Relaxed structures from a DFT study of P substituting for Al at the coincidence interface of Al3Sc(111) with O-terminated α-quartz SiO2(0001)

They can include metastable forms and reference structures, such as a clean host or a free molecule. Learned potentials proposed many of the starting structures, and made any amorphous part.

A slab (Al59O48PSc20Si20, net moment 0.6 μB), relaxed in r2SCAN with the first 24 atoms held:
148
Lattice="8.6688 5.0049 0 -8.6688 5.0049 0 0 0 38.53" pbc="T T F"
Si -1.861 3.516 15.063
Si -6.321 6.066 15.087
Si 2.376 6.011 15.206
Si -1.43 8.113 15.268
O 2.099 2.583 15.479
O -2.145 4.993 15.578
O 1.904 7.372 15.944
O 7.324 4.431 16.205
O -1.459 2.54 16.318
O -6.461 5.19 16.513
O -0.917 7.055 16.489
O 2.559 5.065 16.567
Al 2.22 3.282 17.142
Al -2.137 5.674 17.226
Al 2.312 8.431 17.369
Sc 6.624 5.895 17.591
Al -0.446 3.307 17.721
Sc 0.767 5.935 17.681
Al -0.732 8.459 17.805
Al 0.95 0.931 17.948
Al -3.807 3.241 17.94
Al 5.022 3.236 17.925
Al 3.835 5.717 17.895
Sc -4.898 5.806 17.953
O 0.2 9.319 6.535
O 0.432 0.72 6.582
O -3.261 5.8 7.141
O -0.721 4.494 7.222
O -2.992 3.219 7.304
O 3.179 2.994 7.369
O 1.698 2.746 7.551
P -2.322 4.617 7.885
O 6.883 5.882 7.889
Si 8.28 4.975 7.978
Si -4.393 6.784 7.97
Si 0.635 3.994 8.096
Si -3.031 1.834 8.259
O 4.203 6.054 8.429
O 1.634 5.208 8.489
O -0.99 8.569 8.611
O -5.345 5.714 8.681
O -3.494 7.724 8.938
O -7.964 5.385 9.17
O -0.092 3.316 9.398
Si 2.933 5.621 9.385
O -2.749 2.455 9.717
Si -2.122 8.208 9.669
Si -6.505 5.647 9.808
Si -1.38 3.033 10.347
O 2.468 6.897 10.281
O 3.239 4.422 10.465
O 6.271 4.526 10.601
O -1.613 6.979 10.594
O 2.256 1.976 10.732
O -5.987 4.449 10.778
O -1.834 4.333 11.152
O -0.975 1.831 11.345
Si 2.78 7.989 11.417
Si 2.727 3.297 11.523
Si 7.011 5.426 11.73
Si -1.694 5.827 11.697
O 4.184 7.588 12.133
O -0.383 9.576 12.209
O 1.451 3.849 12.358
O -0.326 5.799 12.547
O 3.892 2.953 12.634
O -2.965 6.065 12.658
O 1.729 8.021 12.661
O 5.908 5.705 12.907
Si 0.392 4.576 13.318
Si 0.663 9.048 13.288
Si 4.825 6.809 13.388
Si -3.874 6.993 13.585
O -0.66 3.525 13.962
O -7.322 5.304 14.067
O 3.67 6.047 14.271
O -0.22 8.122 14.26
O -3.175 2.865 14.392
O -4.809 6.008 14.493
O 1.118 5.309 14.556
O -2.872 7.84 14.594
Sc -2.067 4.222 19.995
Al 2.333 6.655 20.021
Sc 0.827 9.113 20.043
Al -0.649 1.691 20.105
Al 0.845 4.217 20.102
Al 6.564 4.191 20.078
Al -0.622 6.666 20.106
Al 2.268 1.636 20.181
Al -4.953 4.171 20.239
Al 5.189 6.649 20.173
Al -3.529 6.698 20.222
Sc 3.683 4.127 20.251
Al -2.067 2.507 22.465
Sc 0.82 2.509 22.487
Al 3.712 2.481 22.54
Al -6.417 4.991 22.502
Al -3.505 4.984 22.506
Al -0.635 5.006 22.462
Al 2.242 5.009 22.501
Al 5.153 5.007 22.529
Al 8.044 5.013 22.47
Sc -2.063 7.523 22.49
Al 0.815 7.499 22.47
Sc 3.698 7.483 22.509
Al 0.813 0.839 24.85
Sc 6.597 5.84 24.846
Al -0.626 8.345 24.85
Al -3.513 3.338 24.854
Al -0.629 3.34 24.857
Al 2.249 3.335 24.873
Al 5.152 3.333 24.864
Sc -4.966 5.832 24.875
Al -2.072 5.842 24.859
Sc 0.815 5.847 24.854
Al 3.703 5.835 24.869
Al 2.259 8.339 24.863
Al -0.629 1.679 27.221
Al 2.25 1.675 27.234
Al -4.966 4.186 27.242
Sc -2.083 4.178 27.198
Sc 3.697 4.169 27.218
Al 6.594 4.169 27.217
Al -3.524 6.671 27.239
Al -0.631 6.661 27.243
Al 2.248 6.663 27.243
Al 5.161 6.67 27.222
Sc 0.815 9.172 27.196
Al 0.801 4.177 27.258
Al 8.004 5.024 29.536
Sc 0.822 2.449 29.645
Al -2.043 2.546 29.578
Al 3.682 2.523 29.61
Al -6.448 4.934 29.607
Al -3.484 5.014 29.647
Al 5.095 5.009 29.598
Sc -2.107 7.531 29.594
Sc 3.746 7.519 29.566
Al -0.611 5.003 29.684
Al 2.208 5.01 29.689
Al 0.788 7.428 29.67
Sc 6.585 5.898 31.846
Al -0.399 8.649 31.845
Al 2.314 3.433 31.941
Al 3.64 5.774 31.901
Sc -5.119 5.877 31.907
Al 2.219 8.184 31.911
Al 5.043 3.461 31.984

A slab (Al59O48PSc20Si20, net moment 1.6 μB), relaxed in r2SCAN with the first 24 atoms held:
148
Lattice="8.6688 5.0049 0 -8.6688 5.0049 0 0 0 38.53" pbc="T T F"
Si -1.861 3.516 15.063
Si -6.321 6.066 15.087
Si 2.376 6.011 15.206
Si -1.43 8.113 15.268
O 2.099 2.583 15.479
O -2.145 4.993 15.578
O 1.904 7.372 15.944
O 7.324 4.431 16.205
O -1.459 2.54 16.318
O -6.461 5.19 16.513
O -0.917 7.055 16.489
O 2.559 5.065 16.567
Al 2.22 3.282 17.142
Al -2.137 5.674 17.226
Al 2.312 8.431 17.369
Sc 6.624 5.895 17.591
Al -0.446 3.307 17.721
Sc 0.767 5.935 17.681
Al -0.732 8.459 17.805
Al 0.95 0.931 17.948
Al -3.807 3.241 17.94
Al 5.022 3.236 17.925
Al 3.835 5.717 17.895
Sc -4.898 5.806 17.953
O -3.63 6.892 6.496
O 5.611 6.52 6.591
O 0.317 4.59 6.688
O 1.132 9.073 6.748
O 3.016 3.189 7.562
O 6.408 5.555 7.609
O 1.836 8.016 7.745
Si -4.371 7.16 7.886
O 1.748 2.622 8.003
Si 0.678 3.917 8.087
Si 5.178 6.473 8.149
Si 0.675 9.011 8.297
O 3.818 5.803 8.627
O -4.995 5.879 8.665
O -0.739 8.431 8.749
O -0.549 3.214 8.885
O -3.349 7.866 8.943
O 1.304 5.028 9.098
O -3.138 2.674 9.156
O -7.523 5.138 9.351
Si 2.666 5.578 9.723
Si -2.021 8.301 9.711
Si -6.056 5.65 9.84
Si -1.786 3.175 9.891
O 2.302 6.989 10.438
O -2.106 4.62 10.539
O 6.357 4.72 10.455
O 2.458 1.959 10.776
O -5.456 4.48 10.801
O 3.226 4.532 10.848
O -1.647 7.22 10.864
O -1.451 2.136 11.104
Si 2.853 8.083 11.474
Si 6.971 5.641 11.628
Si -1.723 5.784 11.573
Si 2.835 3.216 11.695
O 8.357 4.977 12.121
O 4.175 7.495 12.188
O -0.29 5.447 12.252
O 1.542 3.55 12.601
O 1.724 8.307 12.62
O 4.069 2.842 12.693
O -2.84 5.86 12.76
O 5.95 5.701 12.911
Si 0.579 9.247 13.228
Si 0.432 4.459 13.298
Si 4.848 6.76 13.435
Si -3.778 6.827 13.635
O -0.647 3.489 14.001
O -7.426 5.408 14.134
O -0.359 8.246 14.097
O 3.715 5.998 14.338
O -3.176 2.853 14.412
O 1.113 5.4 14.445
O -4.818 5.903 14.499
O -2.872 7.712 14.688
Sc -2.07 4.222 20.002
Al 2.33 6.654 20.021
Sc 0.825 9.113 20.046
Al -0.651 1.692 20.105
Al 0.844 4.216 20.101
Al 6.563 4.192 20.079
Al -0.628 6.666 20.1
Al 2.265 1.638 20.179
Al -4.955 4.169 20.238
Al -3.531 6.698 20.223
Al 5.188 6.65 20.173
Sc 3.682 4.128 20.255
Al -2.07 2.508 22.471
Sc 0.817 2.508 22.484
Al 3.711 2.48 22.541
Al -6.419 4.989 22.504
Al -3.507 4.981 22.509
Al -0.637 5.005 22.465
Al 2.237 5.01 22.501
Al 5.159 5.012 22.529
Al 8.043 5.014 22.473
Sc -2.062 7.524 22.486
Al 0.812 7.497 22.471
Sc 3.693 7.48 22.507
Al 0.812 0.842 24.843
Al -0.629 8.339 24.85
Al -3.514 3.338 24.853
Al -0.634 3.342 24.869
Al 2.244 3.334 24.869
Al 5.161 3.336 24.863
Sc -4.966 5.831 24.874
Al -2.071 5.839 24.854
Sc 0.813 5.842 24.851
Al 3.703 5.849 24.879
Sc 6.598 5.844 24.856
Al 2.256 8.329 24.862
Al -0.638 1.679 27.218
Al 2.251 1.669 27.221
Al -5.002 4.152 27.189
Al 0.799 4.181 27.242
Sc 3.7 4.178 27.22
Al 6.596 4.174 27.233
Al -3.52 6.704 27.177
Al -0.627 6.666 27.239
Al 5.148 6.679 27.234
Sc 0.804 9.17 27.202
Sc -2.12 4.198 27.264
Al 2.246 6.666 27.271
Al 3.683 2.57 29.535
Al -1.986 2.512 29.591
Sc 0.834 2.453 29.59
Al -6.502 4.93 29.581
P -3.239 4.9 29.608
Al 5.108 5.024 29.632
Al 8.049 4.965 29.591
Sc -2.144 7.421 29.589
Sc 3.817 7.61 29.617
Al -0.546 4.971 29.688
Al 2.238 5.006 29.744
Al 0.783 7.439 29.726
Sc -4.687 5.682 31.607
Al 2.473 3.212 31.929
Sc 6.633 5.93 31.886
Al 2.199 8.316 31.93
Al -0.546 8.493 31.922
Al 0.975 0.735 32.014
Al 5.144 3.418 32.013
Al 3.653 5.735 31.959

A slab (Al59O48PSc20Si20, net moment 1.6 μB), relaxed in r2SCAN with the first 24 atoms held:
148
Lattice="8.6688 5.0049 0 -8.6688 5.0049 0 0 0 38.53" pbc="T T F"
Si -1.861 3.516 15.063
Si -6.321 6.066 15.087
Si 2.376 6.011 15.206
Si -1.43 8.113 15.268
O 2.099 2.583 15.479
O -2.145 4.993 15.578
O 1.904 7.372 15.944
O 7.324 4.431 16.205
O -1.459 2.54 16.318
O -6.461 5.19 16.513
O -0.917 7.055 16.489
O 2.559 5.065 16.567
Al 2.22 3.282 17.142
Al -2.137 5.674 17.226
Al 2.312 8.431 17.369
Sc 6.624 5.895 17.591
Al -0.446 3.307 17.721
Sc 0.767 5.935 17.681
Al -0.732 8.459 17.805
Al 0.95 0.931 17.948
Al -3.807 3.241 17.94
Al 5.022 3.236 17.925
Al 3.835 5.717 17.895
Sc -4.898 5.806 17.953
O -3.624 6.889 6.497
O 5.615 6.519 6.592
O 0.322 4.587 6.687
O 1.129 9.077 6.747
O 3.017 3.185 7.556
O 6.412 5.555 7.61
O 1.834 8.018 7.742
Si -4.369 7.158 7.884
O 1.75 2.621 8.004
Si 0.681 3.916 8.088
Si 5.18 6.472 8.149
Si 0.674 9.012 8.297
O 3.819 5.802 8.625
O -4.993 5.879 8.666
O -0.738 8.431 8.751
O -0.549 3.216 8.884
O -3.35 7.869 8.942
O 1.306 5.028 9.097
O -3.137 2.672 9.156
O -7.522 5.138 9.351
Si 2.668 5.578 9.723
Si -2.022 8.302 9.711
Si -6.055 5.65 9.84
Si -1.785 3.175 9.891
O 2.305 6.99 10.436
O -2.106 4.62 10.539
O 6.356 4.72 10.455
O 2.459 1.96 10.775
O -5.455 4.482 10.802
O 3.227 4.533 10.849
O -1.65 7.22 10.864
O -1.449 2.136 11.103
Si 2.854 8.084 11.474
Si 6.972 5.641 11.628
Si -1.724 5.784 11.574
Si 2.836 3.217 11.694
O 8.357 4.976 12.121
O 4.176 7.496 12.188
O -0.291 5.448 12.253
O 1.542 3.552 12.6
O 1.724 8.306 12.619
O 4.068 2.842 12.693
O -2.84 5.859 12.76
O 5.951 5.702 12.912
Si 0.579 9.246 13.227
Si 0.431 4.46 13.298
Si 4.848 6.76 13.435
Si -3.778 6.827 13.635
O -0.648 3.489 14
O -7.425 5.407 14.133
O -0.359 8.246 14.097
O 3.714 5.998 14.337
O -3.177 2.853 14.414
O 1.112 5.4 14.445
O -4.817 5.903 14.5
O -2.872 7.712 14.687
Sc -2.071 4.221 19.998
Al 2.328 6.653 20.023
Sc 0.825 9.113 20.045
Al -0.653 1.691 20.105
Al 0.841 4.215 20.101
Al 6.562 4.192 20.079
Al -0.629 6.666 20.101
Al 2.264 1.635 20.18
Al -4.957 4.168 20.239
Al -3.533 6.697 20.224
Al 5.185 6.65 20.175
Sc 3.679 4.127 20.251
Al -2.073 2.507 22.468
Sc 0.816 2.506 22.484
Al 3.707 2.478 22.538
Al -6.421 4.99 22.503
Al -3.511 4.982 22.509
Al -0.641 5.004 22.459
Al 2.236 5.008 22.497
Al 5.152 5.009 22.53
Al 8.041 5.011 22.472
Sc -2.069 7.522 22.489
Al 0.809 7.501 22.469
Sc 3.69 7.482 22.516
Sc 0.807 5.846 24.848
Al -0.63 8.35 24.841
Al 0.806 0.843 24.851
Al -3.522 3.339 24.873
Al -0.64 3.341 24.854
Al 2.248 3.333 24.864
Al 5.152 3.329 24.87
Sc -4.976 5.831 24.871
Al -2.079 5.839 24.856
Al 3.696 5.838 24.877
Sc 6.589 5.841 24.853
Al 2.25 8.339 24.864
Al -0.648 1.677 27.223
Al 2.241 1.671 27.245
Al -4.984 4.174 27.231
Sc -2.057 4.191 27.239
Al 0.821 4.198 27.203
Sc 3.685 4.165 27.225
Al 6.583 4.17 27.238
Al -3.53 6.669 27.223
Al -0.61 6.684 27.197
Al 2.246 6.672 27.249
Al 5.137 6.665 27.228
Sc 0.799 9.178 27.211
P -0.54 5.065 29.457
Al -2.112 2.497 29.552
Al 3.69 2.513 29.59
Sc 0.728 2.579 29.592
Al -6.457 4.981 29.616
Al -3.557 4.984 29.557
Al 5.102 4.99 29.614
Al 8.035 5.003 29.586
Sc -2.062 7.413 29.582
Sc 3.711 7.517 29.614
Al 2.214 5.026 29.684
Al 0.798 7.476 29.68
Al 2.415 3.29 31.938
Sc -4.899 5.777 31.872
Sc 6.566 5.949 31.868
Al -0.601 8.507 31.927
Al 0.874 0.762 31.99
Al 5.113 3.439 31.988
Al 3.586 5.746 31.951
Al 2.11 8.304 31.951

A slab (Al59O48PSc20Si20, net moment 1.6 μB), relaxed in r2SCAN with the first 24 atoms held:
148
Lattice="8.6688 5.0049 0 -8.6688 5.0049 0 0 0 38.53" pbc="T T F"
Si -1.861 3.516 15.063
Si -6.321 6.066 15.087
Si 2.376 6.011 15.206
Si -1.43 8.113 15.268
O 2.099 2.583 15.479
O -2.145 4.993 15.578
O 1.904 7.372 15.944
O 7.324 4.431 16.205
O -1.459 2.54 16.318
O -6.461 5.19 16.513
O -0.917 7.055 16.489
O 2.559 5.065 16.567
Al 2.22 3.282 17.142
Al -2.137 5.674 17.226
Al 2.312 8.431 17.369
Sc 6.624 5.895 17.591
Al -0.446 3.307 17.721
Sc 0.767 5.935 17.681
Al -0.732 8.459 17.805
Al 0.95 0.931 17.948
Al -3.807 3.241 17.94
Al 5.022 3.236 17.925
Al 3.835 5.717 17.895
Sc -4.898 5.806 17.953
O -3.625 6.889 6.497
O 5.614 6.52 6.591
O 0.318 4.587 6.687
O 1.131 9.074 6.746
O 3.016 3.186 7.556
O 6.41 5.556 7.609
O 1.835 8.017 7.744
Si -4.37 7.159 7.883
O 1.749 2.621 8.004
Si 0.679 3.916 8.087
Si 5.179 6.473 8.148
Si 0.675 9.012 8.296
O 3.818 5.803 8.624
O -4.994 5.88 8.665
O -0.739 8.432 8.748
O -0.55 3.215 8.884
O -3.35 7.869 8.941
O 1.305 5.028 9.095
O -3.138 2.673 9.156
O -7.522 5.138 9.35
Si 2.667 5.578 9.721
Si -2.021 8.302 9.71
Si -6.055 5.65 9.839
Si -1.785 3.174 9.89
O 2.304 6.989 10.437
O -2.106 4.619 10.539
O 6.356 4.719 10.455
O 2.458 1.958 10.776
O -5.456 4.48 10.8
O 3.226 4.532 10.847
O -1.648 7.219 10.862
O -1.45 2.135 11.103
Si 2.853 8.083 11.473
Si 6.971 5.641 11.628
Si -1.724 5.784 11.573
Si 2.835 3.217 11.694
O 8.357 4.976 12.121
O 4.175 7.496 12.188
O -0.291 5.449 12.254
O 1.541 3.552 12.599
O 1.724 8.306 12.619
O 4.067 2.843 12.694
O -2.842 5.861 12.759
O 5.951 5.702 12.911
Si 0.579 9.247 13.227
Si 0.431 4.46 13.298
Si 4.848 6.76 13.435
Si -3.779 6.827 13.635
O -0.648 3.489 14
O -7.425 5.407 14.133
O -0.358 8.246 14.097
O 3.714 5.997 14.337
O -3.177 2.853 14.413
O 1.112 5.4 14.446
O -4.818 5.903 14.5
O -2.871 7.712 14.686
Sc -2.071 4.225 19.995
Al 2.33 6.656 20.022
Al -0.65 1.694 20.105
Al 0.843 4.218 20.102
Al 6.564 4.194 20.08
Al -0.626 6.668 20.101
Sc 0.826 9.116 20.052
Al 2.266 1.639 20.178
Al -4.954 4.171 20.238
Al -3.529 6.701 20.222
Al 5.188 6.652 20.172
Sc 3.682 4.129 20.252
Al -2.068 2.506 22.463
Sc 0.821 2.508 22.484
Al 3.712 2.483 22.536
Al -6.419 4.991 22.506
Al -3.506 4.984 22.503
Al -0.633 5.01 22.459
Al 2.237 5.015 22.497
Al 5.156 5.012 22.53
Al 8.047 5.012 22.48
Sc -2.059 7.528 22.488
Al 0.814 7.504 22.48
Sc 3.693 7.485 22.511
Al 0.812 0.833 24.858
Al -3.526 3.335 24.855
Al -0.623 3.333 24.851
Al 2.247 3.338 24.862
Al 5.16 3.338 24.861
Sc -4.963 5.837 24.858
Sc 0.813 5.844 24.851
Sc 6.592 5.845 24.853
Al -2.067 5.854 24.851
Al 3.696 5.851 24.877
Al 2.248 8.344 24.877
Al -0.614 8.354 24.873
Al -0.639 1.665 27.222
Al 2.264 1.692 27.184
Al -4.945 4.177 27.192
Sc -2.072 4.167 27.17
Sc 3.691 4.183 27.206
Al 6.593 4.18 27.216
Al -3.519 6.671 27.201
Al -0.623 6.669 27.242
Al 5.128 6.681 27.242
Al 0.8 4.178 27.255
Al 2.236 6.674 27.263
Sc 0.851 9.199 27.332
Al 3.709 2.573 29.537
Sc -2.152 7.521 29.549
Sc 0.85 2.335 29.583
Al -2.082 2.528 29.567
Al -3.391 4.982 29.562
Al 7.93 4.979 29.626
Al 5.024 5.058 29.623
Sc 3.611 7.643 29.632
P -6.617 4.876 29.677
Al -0.626 4.962 29.657
Al 2.154 4.996 29.694
Al 0.683 7.379 29.773
Sc -5.12 5.707 31.627
Al 2.367 3.275 31.884
Al 3.542 5.744 31.946
Sc 6.511 5.935 31.888
Al 5.039 3.412 31.986
Al -0.729 8.398 31.953
Al 0.737 0.624 32.084
Al 1.975 8.201 32.061

A slab (Al59O48PSc20Si20, net moment 1.6 μB), relaxed in r2SCAN with the first 24 atoms held:
148
Lattice="8.6688 5.0049 0 -8.6688 5.0049 0 0 0 38.53" pbc="T T F"
Si -1.861 3.516 15.063
Si -6.321 6.066 15.087
Si 2.376 6.011 15.206
Si -1.43 8.113 15.268
O 2.099 2.583 15.479
O -2.145 4.993 15.578
O 1.904 7.372 15.944
O 7.324 4.431 16.205
O -1.459 2.54 16.318
O -6.461 5.19 16.513
O -0.917 7.055 16.489
O 2.559 5.065 16.567
Al 2.22 3.282 17.142
Al -2.137 5.674 17.226
Al 2.312 8.431 17.369
Sc 6.624 5.895 17.591
Al -0.446 3.307 17.721
Sc 0.767 5.935 17.681
Al -0.732 8.459 17.805
Al 0.95 0.931 17.948
Al -3.807 3.241 17.94
Al 5.022 3.236 17.925
Al 3.835 5.717 17.895
Sc -4.898 5.806 17.953
O -3.62 6.886 6.5
O 5.619 6.517 6.593
O 0.32 4.587 6.687
O 1.125 9.077 6.746
O 3.017 3.183 7.553
O 6.415 5.554 7.613
O 1.833 8.019 7.74
Si -4.369 7.158 7.884
O 1.75 2.62 8.002
Si 0.681 3.916 8.087
Si 5.182 6.471 8.15
Si 0.673 9.012 8.297
O 3.821 5.801 8.624
O -4.994 5.879 8.667
O -0.738 8.428 8.753
O -0.548 3.216 8.885
O -3.351 7.87 8.943
O 1.308 5.028 9.095
O -3.136 2.673 9.156
O -7.523 5.138 9.351
Si 2.67 5.577 9.722
Si -2.022 8.302 9.712
Si -6.056 5.65 9.84
Si -1.784 3.175 9.891
O 2.306 6.99 10.436
O -2.106 4.62 10.539
O 6.356 4.721 10.455
O 2.457 1.96 10.775
O -5.457 4.482 10.803
O 3.228 4.532 10.849
O -1.652 7.22 10.866
O -1.449 2.136 11.104
Si 2.854 8.083 11.474
Si 6.972 5.642 11.628
Si -1.725 5.784 11.574
Si 2.835 3.216 11.694
O 8.357 4.976 12.121
O 4.176 7.497 12.188
O -0.291 5.449 12.253
O 1.542 3.553 12.6
O 1.724 8.305 12.618
O 4.067 2.84 12.693
O -2.841 5.858 12.761
O 5.951 5.702 12.912
Si 0.579 9.246 13.227
Si 0.431 4.46 13.298
Si 4.848 6.76 13.435
Si -3.778 6.826 13.636
O -0.648 3.489 14
O -7.424 5.406 14.132
O -0.358 8.246 14.097
O 3.714 5.998 14.336
O -3.177 2.853 14.414
O 1.112 5.4 14.446
O -4.817 5.902 14.502
O -2.871 7.712 14.687
Sc -2.069 4.224 19.996
Al 2.331 6.654 20.024
Sc 0.825 9.114 20.046
Al -0.651 1.692 20.104
Al 0.844 4.219 20.102
Al 6.563 4.193 20.079
Al -0.625 6.667 20.101
Al 2.267 1.637 20.179
Al -4.954 4.169 20.238
Al -3.532 6.698 20.224
Al 5.187 6.651 20.175
Sc 3.684 4.129 20.259
Al -2.069 2.507 22.468
Sc 0.821 2.51 22.484
Al 3.711 2.484 22.545
Al -6.42 4.991 22.5
Al -3.507 4.983 22.503
Al -0.632 5.009 22.455
Al 2.24 5.011 22.505
Al 5.153 5.01 22.539
Al 8.043 5.014 22.472
Sc -2.064 7.528 22.489
Al 0.814 7.502 22.475
Sc 3.693 7.481 22.513
Al 0.81 0.837 24.838
Al -0.618 3.341 24.849
Al -2.07 5.855 24.849
Sc 0.809 5.851 24.848
Al -3.524 3.333 24.852
Al 2.256 3.347 24.881
Al 5.15 3.34 24.882
Sc -4.968 5.83 24.864
Al 3.698 5.829 24.898
Sc 6.595 5.846 24.857
Al -0.636 8.345 24.857
Al 2.256 8.335 24.864
Al -0.626 1.684 27.222
Al 2.244 1.652 27.18
Al -4.967 4.179 27.221
Sc -2.069 4.173 27.165
Al 0.806 4.202 27.238
Al 6.583 4.181 27.246
Al -3.5 6.657 27.18
Al 5.146 6.671 27.229
Sc 0.805 9.186 27.204
Sc 3.691 4.131 27.343
Al -0.639 6.686 27.26
Al 2.235 6.676 27.251
Al -2 2.553 29.538
P 3.667 2.575 29.523
Sc 0.949 2.512 29.566
Al -6.472 4.922 29.577
Al -3.393 4.921 29.559
Al 8.041 5.05 29.589
Sc -2.273 7.561 29.628
Sc 3.719 7.564 29.577
Al -0.623 5.051 29.654
Al 2.139 5.146 29.746
Al 5.113 5.117 29.681
Al 0.716 7.51 29.733
Sc -4.873 6.022 31.621
Al 2.462 3.464 31.884
Sc 6.639 6.057 31.891
Al 2.179 8.408 31.929
Al -0.575 8.591 31.946
Al 0.937 0.827 31.99
Al 3.635 5.899 31.974
Al 5.157 3.645 32.179
